Relaxed structures: Cu5Zn8 with Sn on 8 of 16 Zn sites

The cell and atoms relaxed within their starting symmetry. The learned potential PET-MAD chose the sites of any additives.

The crystal (Cu10Sn8Zn8), relaxed in r2SCAN:
26
Lattice="7.6275 0.0783 0.6883 -2.5229 7.0799 -0.7877 -2.0908 -3.9381 8.4854" pbc="T T T"
Cu -1.63 4.616 -0.194
Sn 0.997 4.983 -0.245
Zn -0.418 1.642 0.045
Zn 1.79 0.113 0.418
Cu 1.932 2.647 0.437
Cu 3.473 4.727 0.466
Cu 5.195 0.046 0.772
Zn -0.508 -0.625 1.817
Zn -0.276 3.617 1.936
Zn 3.237 1.227 2.307
Cu 0.765 1.396 2.265
Cu 1.914 -1.013 2.665
Cu 5.69 1.563 2.769
Sn 4.479 3.963 2.943
Zn 4.561 -0.988 3.006
Sn 1.706 3.092 4.073
Sn -0.72 1.197 4.422
Zn 3.945 0.803 4.761
Cu 3.081 -1.666 4.858
Sn 0.529 -1.334 5.069
Zn -0.845 3.645 5.819
Cu -2.531 1.768 6.154
Cu -0.854 -2.83 6.716
Sn 4.939 -0.933 6.705
Sn 2.502 2.218 6.868
Sn 2.442 -1.516 8.386
